Relaxed structures: amorphous Ti0.7Nb0.3O2.15 on 4H-SiC

The learned potential PET-MAD made the insulator by melting and quenching. DFT then relaxed each cell, the stacks only partly.

A periodic stack with two interfaces, and hydrogen caps where the channel is cut (C120H24Nb10O83Si120Ti23), relaxed in r2SCAN:
380
Lattice="9.2284 5.328 0 -9.2284 5.328 0 0 0 47.0059" pbc="T T T"
Si -1.568 2.636 0.041
Si -6.206 5.295 0.018
Si 6.13 5.318 0.035
Si 9.21 5.334 0.035
Si -0.028 5.357 0.015
Si -1.582 7.973 0.009
Si 1.477 7.99 0.033
Si 4.593 2.665 0.067
C 3.03 1.772 0.585
C -4.648 4.449 0.645
C -1.585 4.446 0.564
C 7.676 4.432 0.61
C 1.542 4.465 0.552
C 3.051 7.11 0.56
C 6.106 7.107 0.62
C -0.017 1.779 0.666
C 4.598 4.437 0.655
C -3.103 7.098 0.655
C -0.04 7.111 0.668
C 1.498 9.759 0.662
Si 0.001 1.775 2.529
Si 3.065 1.774 2.502
Si -4.618 4.441 2.518
Si -1.55 4.442 2.493
Si 1.546 4.446 2.481
Si 4.609 4.442 2.521
Si -3.077 7.099 2.526
Si -0.007 7.107 2.53
Si 3.074 7.102 2.484
Si 6.141 7.105 2.51
Si -1.539 9.763 2.512
Si 1.531 9.765 2.53
C -1.538 0.888 3.142
C 1.538 0.888 3.142
C -6.152 3.552 3.142
C -3.076 3.552 3.142
C 0 3.552 3.142
C 3.076 3.552 3.142
C 6.152 3.552 3.142
C -4.614 6.216 3.142
C -1.538 6.216 3.142
C 1.538 6.216 3.142
C 4.614 6.216 3.142
C 0 8.88 3.142
Si -1.538 0.888 5.036
Si 1.538 0.888 5.036
Si -6.152 3.552 5.036
Si -3.076 3.552 5.036
Si 0 3.552 5.036
Si 3.076 3.552 5.036
Si 6.152 3.552 5.036
Si -4.614 6.216 5.036
Si -1.538 6.216 5.036
Si 1.538 6.216 5.036
Si 4.614 6.216 5.036
Si 0 8.88 5.036
C -3.076 1.776 5.666
C 0 1.776 5.666
C 3.076 1.776 5.666
C -7.69 4.44 5.666
C -4.614 4.44 5.666
C -1.538 4.44 5.666
C 1.538 4.44 5.666
C 4.614 4.44 5.666
C 7.69 4.44 5.666
C -3.076 7.104 5.666
C 0 7.104 5.666
C 3.076 7.104 5.666
Si -3.076 1.776 7.554
Si 0 1.776 7.554
Si 3.076 1.776 7.554
Si -7.69 4.44 7.554
Si -4.614 4.44 7.554
Si -1.538 4.44 7.554
Si 1.538 4.44 7.554
Si 4.614 4.44 7.554
Si 7.69 4.44 7.554
Si -3.076 7.104 7.554
Si 0 7.104 7.554
Si 3.076 7.104 7.554
C 0 0 8.178
C -4.614 2.664 8.178
C -1.538 2.664 8.178
C 1.538 2.664 8.178
C 4.614 2.664 8.178
C -6.152 5.328 8.178
C -3.076 5.328 8.178
C 0 5.328 8.178
C 3.076 5.328 8.178
C 6.152 5.328 8.178
C -1.538 7.992 8.178
C 1.538 7.992 8.178
Si 0 0 10.071
Si -4.614 2.664 10.071
Si -1.538 2.664 10.071
Si 1.538 2.664 10.071
Si 4.614 2.664 10.071
Si -6.152 5.328 10.071
Si -3.076 5.328 10.071
Si 0 5.328 10.071
Si 3.076 5.328 10.071
Si 6.152 5.328 10.071
Si -1.538 7.992 10.071
Si 1.538 7.992 10.071
C -3.076 1.776 10.702
C 0 1.776 10.702
C 3.076 1.776 10.702
C -7.69 4.44 10.702
C -4.614 4.44 10.702
C -1.538 4.44 10.702
C 1.538 4.44 10.702
C 4.614 4.44 10.702
C 7.69 4.44 10.702
C -3.076 7.104 10.702
C 0 7.104 10.702
C 3.076 7.104 10.702
H -3.076 1.776 11.772
H 0 1.776 11.772
H 3.076 1.776 11.772
H -7.69 4.44 11.772
H -4.614 4.44 11.772
H -1.538 4.44 11.772
H 1.538 4.44 11.772
H 4.614 4.44 11.772
H 7.69 4.44 11.772
H -3.076 7.104 11.772
H 0 7.104 11.772
H 3.076 7.104 11.772
H -3.076 1.776 15.632
H 0 1.776 15.632
H 3.076 1.776 15.632
H -7.69 4.44 15.632
H -4.614 4.44 15.632
H -1.538 4.44 15.632
H 1.538 4.44 15.632
H 4.614 4.44 15.632
H 7.69 4.44 15.632
H -3.076 7.104 15.632
H 0 7.104 15.632
H 3.076 7.104 15.632
C -3.076 1.776 16.702
C 0 1.776 16.702
C 3.076 1.776 16.702
C -7.69 4.44 16.702
C -4.614 4.44 16.702
C -1.538 4.44 16.702
C 1.538 4.44 16.702
C 4.614 4.44 16.702
C 7.69 4.44 16.702
C -3.076 7.104 16.702
C 0 7.104 16.702
C 3.076 7.104 16.702
Si 0 0 17.333
Si -4.614 2.664 17.333
Si -1.538 2.664 17.333
Si 1.538 2.664 17.333
Si 4.614 2.664 17.333
Si -6.152 5.328 17.333
Si -3.076 5.328 17.333
Si 0 5.328 17.333
Si 3.076 5.328 17.333
Si 6.152 5.328 17.333
Si -1.538 7.992 17.333
Si 1.538 7.992 17.333
C 0 0 19.227
C -4.614 2.664 19.227
C -1.538 2.664 19.227
C 1.538 2.664 19.227
C 4.614 2.664 19.227
C -6.152 5.328 19.227
C -3.076 5.328 19.227
C 0 5.328 19.227
C 3.076 5.328 19.227
C 6.152 5.328 19.227
C -1.538 7.992 19.227
C 1.538 7.992 19.227
Si -3.076 1.776 19.85
Si 0 1.776 19.85
Si 3.076 1.776 19.85
Si -7.69 4.44 19.85
Si -4.614 4.44 19.85
Si -1.538 4.44 19.85
Si 1.538 4.44 19.85
Si 4.614 4.44 19.85
Si 7.69 4.44 19.85
Si -3.076 7.104 19.85
Si 0 7.104 19.85
Si 3.076 7.104 19.85
C -3.076 1.776 21.738
C 0 1.776 21.738
C 3.076 1.776 21.738
C -7.69 4.44 21.738
C -4.614 4.44 21.738
C -1.538 4.44 21.738
C 1.538 4.44 21.738
C 4.614 4.44 21.738
C 7.69 4.44 21.738
C -3.076 7.104 21.738
C 0 7.104 21.738
C 3.076 7.104 21.738
Si -1.538 0.888 22.369
Si 1.538 0.888 22.369
Si -6.152 3.552 22.369
Si -3.076 3.552 22.369
Si 0 3.552 22.369
Si 3.076 3.552 22.369
Si 6.152 3.552 22.369
Si -4.614 6.216 22.369
Si -1.538 6.216 22.369
Si 1.538 6.216 22.369
Si 4.614 6.216 22.369
Si 0 8.88 22.369
C -1.538 0.888 24.262
C 1.538 0.888 24.262
C -6.152 3.552 24.262
C -3.076 3.552 24.262
C 0 3.552 24.262
C 3.076 3.552 24.262
C 6.152 3.552 24.262
C -4.614 6.216 24.262
C -1.538 6.216 24.262
C 1.538 6.216 24.262
C 4.614 6.216 24.262
C 0 8.88 24.262
Si -3.073 1.777 24.907
Si 0.014 1.775 24.893
Si -7.679 4.439 24.895
Si -4.608 4.445 24.899
Si -1.536 4.435 24.901
Si 1.542 4.435 24.902
Si 4.618 4.438 24.872
Si 7.692 4.443 24.898
Si -6.141 7.103 24.878
Si -3.075 7.09 24.891
Si 0.001 7.104 24.864
Si 3.073 7.106 24.895
C 4.639 4.439 26.735
C -6.09 7.105 26.745
C 0.007 7.102 26.719
C -3.057 1.783 26.826
C 0.06 1.767 26.78
C -7.643 4.439 26.788
C -4.586 4.446 26.8
C -1.51 4.415 26.802
C 1.562 4.432 26.815
C -3.054 7.067 26.788
C 3.074 7.109 26.801
C -1.519 9.777 26.806
Si -1.521 7.976 27.347
Si -1.469 2.634 27.418
Si 1.624 2.639 27.418
Si -4.615 2.68 27.384
Si -9.177 5.322 27.387
Si 0.015 5.34 27.374
Si 3.115 5.323 27.382
Si 6.15 5.323 27.424
Si -6.107 5.355 27.429
Si -4.561 8.006 27.356
Si 1.506 7.992 27.394
Si -3.035 5.28 27.473
O -1.303 2.499 29.032
O 1.916 2.503 29.024
O -4.73 2.793 29.039
O 4.776 2.768 29.037
O -9.044 5.304 29.024
O 3.282 5.33 29.011
O 5.978 5.269 29.049
O -0.018 5.512 28.994
O -1.557 7.897 28.98
O 1.264 7.999 29.03
O -2.991 5.148 29.128
O -6.054 5.504 29.072
Ti 4.565 4.866 30.223
Ti 0.155 6.882 30.184
Ti -6.072 7.09 30.218
Ti -2.906 7.749 30.318
Ti 0.919 9.974 30.534
Ti -0.77 2.341 30.764
Nb 3.931 8.101 30.809
Ti -2.842 5.07 30.996
O -4.21 6.558 31.007
O 3.372 3.598 31.074
O -1.629 6.463 31.055
O 0.675 3.229 31.224
O 1.387 6.03 31.175
O -0.245 8.681 31.164
O 2.31 8.772 31.19
O 6.282 3.887 31.328
O 4.425 6.369 31.294
O -1.967 3.497 31.399
O -7.158 6.1 31.377
O -0.405 0.55 31.568
O -4.319 3.963 31.861
Ti 1.85 4.481 32.048
Ti -1.32 9.467 32.626
Ti 1.041 1.079 33.078
O 3.125 5.28 33.293
O 2.063 2.73 33.388
O 0.519 4.928 33.413
O -2.799 5.416 33.354
O 0.523 9.816 33.514
O -1.666 7.986 33.566
O -0.316 2.029 33.737
O 6.901 5.232 33.761
O -5.829 3.68 33.939
Nb -3.979 4.006 34.008
O -3.269 2.422 34.425
Ti 0.462 3.56 34.479
O -4.4 7.681 34.455
O -7.067 5.986 34.627
Ti -2.745 6.897 34.552
Ti 2.74 5.658 34.926
Ti 3.117 2.276 35.025
O 1.729 7.267 35.03
Nb 1.754 9.136 34.954
Nb 6.262 5.867 35.38
O 2.15 3.927 35.547
O -4.032 5.048 35.623
O 4.371 5.929 35.697
O -0.768 3.845 35.761
O 0.072 9.244 36.092
O -1.99 7.082 36.211
O -1.721 1.427 36.4
O 6.536 4.304 36.481
O -6.551 4.198 36.601
O -5.815 6.985 36.756
Ti -5.222 5.338 37.067
Nb -1.203 8.614 37.168
Ti -1.039 2.92 37.294
O -2.581 3.514 37.963
O 0.153 4.346 38.072
O -0.162 7.232 38.24
O -0.007 1.78 38.463
O -4.629 5.169 38.782
O -0.921 9.695 38.797
Nb -0.022 5.675 39.219
Ti -3.144 4.323 39.465
Nb -0.15 0.5 39.761
O -1.691 5.39 40.003
O 1.503 5.349 40.34
O -3.305 3.027 40.615
O -7.635 5.704 40.638
O -1.363 1.114 40.896
Nb 1.999 4.644 42.043
O 2.277 2.756 42.076
Ti -2.473 2.441 42.224
Ti -6.764 6.195 42.189
O 3.537 5.345 42.521
O -0.76 2.727 42.919
O -6.337 4.337 43.031
O 0.754 5.622 43.014
O -3.408 3.833 43.067
O -4.844 6.354 43.078
O 5.896 6.472 43.057
O 5.564 3.669 43.242
O -1.862 6.673 43.154
O 0.335 8.54 43.196
O 1.053 0.691 43.27
Nb -3.516 7.325 43.987
Ti 4.931 5.264 44.051
Nb -0.249 6.937 44.064
Ti -4.666 4.354 44.177
Ti 1.414 9.657 44.209
Ti -0.079 1.932 44.41
O 1.302 2.696 45.328
O -4.642 2.896 45.329
O 3.424 5.35 45.275
O -3.45 5.482 45.321
O 0.083 0.079 45.38
O -1.486 2.454 45.431
O -6.302 5.077 45.396
O 6.119 5.273 45.417
O -0.093 5.566 45.41
O -1.66 7.83 45.36
O -4.569 7.966 45.449
O 1.256 8.055 45.392
Si 3.125 5.335 46.893
Si -4.646 2.7 46.97
Si 1.489 2.683 46.98
Si -3.159 5.352 46.972

A periodic stack with two interfaces, and hydrogen caps where the channel is cut (C120H24Nb10O83Si120Ti23), relaxed in r2SCAN:
380
Lattice="9.2284 5.328 0 -9.2284 5.328 0 0 0 45.3363" pbc="T T T"
Si -1.539 2.63 0.047
Si 4.603 2.669 0.036
Si -0.047 5.362 0.003
Si -1.566 8.014 -0.001
Si 6.11 5.296 0.158
C -4.619 4.414 0.539
C 3.068 7.096 0.55
C 0.012 1.799 0.639
C 3.071 1.78 0.634
C -1.571 4.429 0.588
C -7.674 4.458 0.618
C 1.494 4.454 0.612
C 7.709 4.459 0.616
C -3.088 7.108 0.645
C -0.016 7.133 0.624
C 4.57 4.425 0.689
C 6.152 7.088 0.679
Si -3.077 1.776 2.542
Si 0.005 1.781 2.52
Si 3.075 1.775 2.513
Si -7.685 4.445 2.505
Si -4.616 4.433 2.479
Si -1.546 4.437 2.501
Si 1.528 4.441 2.506
Si 4.6 4.433 2.546
Si -3.079 7.102 2.518
Si -0.003 7.111 2.509
Si 3.076 7.102 2.484
Si -1.527 9.769 2.517
C -1.538 0.888 3.142
C 1.538 0.888 3.142
C -6.152 3.552 3.142
C -3.076 3.552 3.142
C 0 3.552 3.142
C 3.076 3.552 3.142
C 6.152 3.552 3.142
C -4.614 6.216 3.142
C -1.538 6.216 3.142
C 1.538 6.216 3.142
C 4.614 6.216 3.142
C 0 8.88 3.142
Si -1.538 0.888 5.036
Si 1.538 0.888 5.036
Si -6.152 3.552 5.036
Si -3.076 3.552 5.036
Si 0 3.552 5.036
Si 3.076 3.552 5.036
Si 6.152 3.552 5.036
Si -4.614 6.216 5.036
Si -1.538 6.216 5.036
Si 1.538 6.216 5.036
Si 4.614 6.216 5.036
Si 0 8.88 5.036
C -3.076 1.776 5.666
C 0 1.776 5.666
C 3.076 1.776 5.666
C -7.69 4.44 5.666
C -4.614 4.44 5.666
C -1.538 4.44 5.666
C 1.538 4.44 5.666
C 4.614 4.44 5.666
C 7.69 4.44 5.666
C -3.076 7.104 5.666
C 0 7.104 5.666
C 3.076 7.104 5.666
Si -3.076 1.776 7.554
Si 0 1.776 7.554
Si 3.076 1.776 7.554
Si -7.69 4.44 7.554
Si -4.614 4.44 7.554
Si -1.538 4.44 7.554
Si 1.538 4.44 7.554
Si 4.614 4.44 7.554
Si 7.69 4.44 7.554
Si -3.076 7.104 7.554
Si 0 7.104 7.554
Si 3.076 7.104 7.554
C 0 0 8.178
C -4.614 2.664 8.178
C -1.538 2.664 8.178
C 1.538 2.664 8.178
C 4.614 2.664 8.178
C -6.152 5.328 8.178
C -3.076 5.328 8.178
C 0 5.328 8.178
C 3.076 5.328 8.178
C 6.152 5.328 8.178
C -1.538 7.992 8.178
C 1.538 7.992 8.178
Si 0 0 10.071
Si -4.614 2.664 10.071
Si -1.538 2.664 10.071
Si 1.538 2.664 10.071
Si 4.614 2.664 10.071
Si -6.152 5.328 10.071
Si -3.076 5.328 10.071
Si 0 5.328 10.071
Si 3.076 5.328 10.071
Si 6.152 5.328 10.071
Si -1.538 7.992 10.071
Si 1.538 7.992 10.071
C -3.076 1.776 10.702
C 0 1.776 10.702
C 3.076 1.776 10.702
C -7.69 4.44 10.702
C -4.614 4.44 10.702
C -1.538 4.44 10.702
C 1.538 4.44 10.702
C 4.614 4.44 10.702
C 7.69 4.44 10.702
C -3.076 7.104 10.702
C 0 7.104 10.702
C 3.076 7.104 10.702
H -3.076 1.776 11.772
H 0 1.776 11.772
H 3.076 1.776 11.772
H -7.69 4.44 11.772
H -4.614 4.44 11.772
H -1.538 4.44 11.772
H 1.538 4.44 11.772
H 4.614 4.44 11.772
H 7.69 4.44 11.772
H -3.076 7.104 11.772
H 0 7.104 11.772
H 3.076 7.104 11.772
H -3.076 1.776 15.632
H 0 1.776 15.632
H 3.076 1.776 15.632
H -7.69 4.44 15.632
H -4.614 4.44 15.632
H -1.538 4.44 15.632
H 1.538 4.44 15.632
H 4.614 4.44 15.632
H 7.69 4.44 15.632
H -3.076 7.104 15.632
H 0 7.104 15.632
H 3.076 7.104 15.632
C -3.076 1.776 16.702
C 0 1.776 16.702
C 3.076 1.776 16.702
C -7.69 4.44 16.702
C -4.614 4.44 16.702
C -1.538 4.44 16.702
C 1.538 4.44 16.702
C 4.614 4.44 16.702
C 7.69 4.44 16.702
C -3.076 7.104 16.702
C 0 7.104 16.702
C 3.076 7.104 16.702
Si 0 0 17.333
Si -4.614 2.664 17.333
Si -1.538 2.664 17.333
Si 1.538 2.664 17.333
Si 4.614 2.664 17.333
Si -6.152 5.328 17.333
Si -3.076 5.328 17.333
Si 0 5.328 17.333
Si 3.076 5.328 17.333
Si 6.152 5.328 17.333
Si -1.538 7.992 17.333
Si 1.538 7.992 17.333
C 0 0 19.227
C -4.614 2.664 19.227
C -1.538 2.664 19.227
C 1.538 2.664 19.227
C 4.614 2.664 19.227
C -6.152 5.328 19.227
C -3.076 5.328 19.227
C 0 5.328 19.227
C 3.076 5.328 19.227
C 6.152 5.328 19.227
C -1.538 7.992 19.227
C 1.538 7.992 19.227
Si -3.076 1.776 19.85
Si 0 1.776 19.85
Si 3.076 1.776 19.85
Si -7.69 4.44 19.85
Si -4.614 4.44 19.85
Si -1.538 4.44 19.85
Si 1.538 4.44 19.85
Si 4.614 4.44 19.85
Si 7.69 4.44 19.85
Si -3.076 7.104 19.85
Si 0 7.104 19.85
Si 3.076 7.104 19.85
C -3.076 1.776 21.738
C 0 1.776 21.738
C 3.076 1.776 21.738
C -7.69 4.44 21.738
C -4.614 4.44 21.738
C -1.538 4.44 21.738
C 1.538 4.44 21.738
C 4.614 4.44 21.738
C 7.69 4.44 21.738
C -3.076 7.104 21.738
C 0 7.104 21.738
C 3.076 7.104 21.738
Si -1.538 0.888 22.368
Si 1.538 0.888 22.368
Si -6.152 3.552 22.368
Si -3.076 3.552 22.368
Si 0 3.552 22.368
Si 3.076 3.552 22.368
Si 6.152 3.552 22.368
Si -4.614 6.216 22.368
Si -1.538 6.216 22.368
Si 1.538 6.216 22.368
Si 4.614 6.216 22.368
Si 0 8.88 22.368
C -1.538 0.888 24.262
C 1.538 0.888 24.262
C -6.152 3.552 24.262
C -3.076 3.552 24.262
C 0 3.552 24.262
C 3.076 3.552 24.262
C 6.152 3.552 24.262
C -4.614 6.216 24.262
C -1.538 6.216 24.262
C 1.538 6.216 24.262
C 4.614 6.216 24.262
C 0 8.88 24.262
Si -3.066 1.778 24.913
Si -0.007 1.77 24.892
Si 3.08 1.778 24.9
Si -4.616 4.438 24.867
Si -1.535 4.438 24.88
Si 1.542 4.441 24.921
Si 4.618 4.443 24.912
Si 7.688 4.44 24.889
Si -3.077 7.099 24.865
Si 0.006 7.105 24.9
Si 3.078 7.096 24.896
Si 1.542 9.761 24.873
C -4.617 4.434 26.738
C -1.524 4.441 26.747
C -3.072 7.079 26.72
C -0.008 1.746 26.775
C -3.04 1.789 26.826
C 4.638 4.446 26.818
C -6.138 7.109 26.806
C 0.023 7.113 26.809
C 3.096 7.082 26.79
C 1.556 9.747 26.751
C -1.536 9.756 26.779
C 1.551 4.438 26.851
Si -3.074 5.307 27.308
Si 1.519 2.631 27.407
Si -4.592 2.667 27.381
Si -6.148 5.321 27.355
Si -0.013 5.336 27.426
Si -4.567 7.984 27.408
Si -1.557 7.968 27.363
Si 1.578 7.979 27.408
Si 0.014 10.614 27.352
Si -1.491 2.696 27.464
Si 3.112 5.32 27.473
Si 6.186 5.339 27.453
O 1.361 2.499 29.011
O -4.655 2.745 29.01
O -6.176 5.21 29.01
O -3.137 5.212 28.967
O -0.179 5.374 29.048
O -1.718 7.908 28.971
O -4.39 7.983 29.016
O 0.135 10.433 29.006
O -1.318 2.914 29.09
O 3.199 5.446 29.146
O 6.285 5.387 29.089
O 1.734 8.037 29.094
Ti -1.462 4.741 30.215
Ti -4.606 4.851 30.217
Ti 3.3 7.268 30.24
Nb 1.418 9.796 30.261
Nb -2.976 7.722 30.413
Ti 0.289 2.359 30.512
Ti 6.636 5.509 30.885
O -5.985 3.688 31.031
Ti 3.051 4.479 30.991
O -4.498 6.37 31
O -1.142 1.167 31.076
O -1.888 6.322 31.064
O -7.649 6.082 31.218
O -1.991 9.109 31.245
O 1.875 3.297 31.306
O -3.261 3.999 31.347
O 4.853 3.965 31.313
O 5.069 6.778 31.34
O -0.511 3.772 31.359
O 2.446 6.21 31.407
O 0.851 9.141 31.898
Ti -3.624 2.721 32.542
Ti -7.639 5.159 33.041
O 6.515 5.44 33.137
O 3.333 4.489 33.164
Ti 5.265 4.054 33.286
O -3.629 7.547 33.366
O -5.938 5.827 33.502
O 0.259 0.9 33.601
O -2.123 2.551 33.672
O -4.983 3.129 33.74
O 0.251 4.387 34.126
Ti -1.369 0.828 34.309
O -2.777 4.943 34.329
Nb -4.261 6.08 34.326
Nb 2.04 5.006 34.411
O -0.469 7.341 34.629
O 1.565 9.325 34.583
Ti -1.309 3.872 34.848
O 2.311 6.75 34.774
O 5.047 4.226 35.047
Ti 3.199 8.456 35.226
O 8.038 4.691 35.394
O -0.977 2.129 35.816
Nb -0.052 8.527 35.776
O -4.233 7.116 35.923
O 2.528 4.15 35.956
O -5.214 4.81 35.956
O 4.412 7.367 36.332
O -1.142 4.776 36.502
Ti 4.241 3.612 36.592
O 1.748 8.428 36.872
O -0.857 7.478 37.326
Ti -0.702 1.455 37.62
Nb -4.964 5.949 37.562
O 4.991 4.763 37.661
O 3.539 2.276 37.822
O 0.129 10.46 37.826
Nb -1.28 5.773 38.015
Nb 4.9 6.748 37.962
O 6.825 6.643 38.141
O -3.238 5.96 38.36
Ti 1.481 9.357 38.412
O -6.247 5.056 38.578
O 0.183 2.555 38.713
O -4.326 3.15 38.829
O 3.301 6.237 38.917
O -1.745 4.063 39.12
O 0.286 5.506 39.094
O 1.224 8.061 39.633
Ti 1.905 6.291 39.998
Ti -3.316 3.924 40.131
Nb -0.053 3.665 40.36
O 1.658 4.449 40.98
O -3.087 2.393 41.081
O -4.392 5.006 41.13
O 0.212 2.163 41.399
O -1.371 4.68 41.411
O -7.778 4.773 41.454
O 2.546 7.045 41.493
O 4.501 4.194 41.647
O -0.255 7.287 41.6
O 3.065 1.863 41.728
O 6.974 5.184 41.746
O -3.095 7.267 41.721
Ti 1.261 8.283 41.908
Ti 1.396 0.95 42.443
Ti 2.93 3.761 42.413
Ti -4.647 6.267 42.401
Ti 6.099 3.711 42.458
Ti -1.445 6.251 42.517
Nb 6.378 6.811 42.678
O -6.09 5.509 43.638
O -3.139 5.525 43.647
O 0.237 0.228 43.712
O -1.592 2.388 43.719
O 1.654 2.675 43.68
O 4.606 2.717 43.71
O 2.98 5.072 43.701
O -0.272 5.526 43.731
O 4.912 7.663 43.653
O -1.731 8.048 43.699
O 1.449 8.159 43.7
O 5.957 5.21 43.864
Si 0.039 0.041 45.328
Si 1.545 2.683 45.323
Si -6.147 5.349 45.29
Si 3.041 5.296 45.321
Si -3.098 5.351 45.294
Si 4.643 7.931 45.275
Si 1.519 8.02 45.32
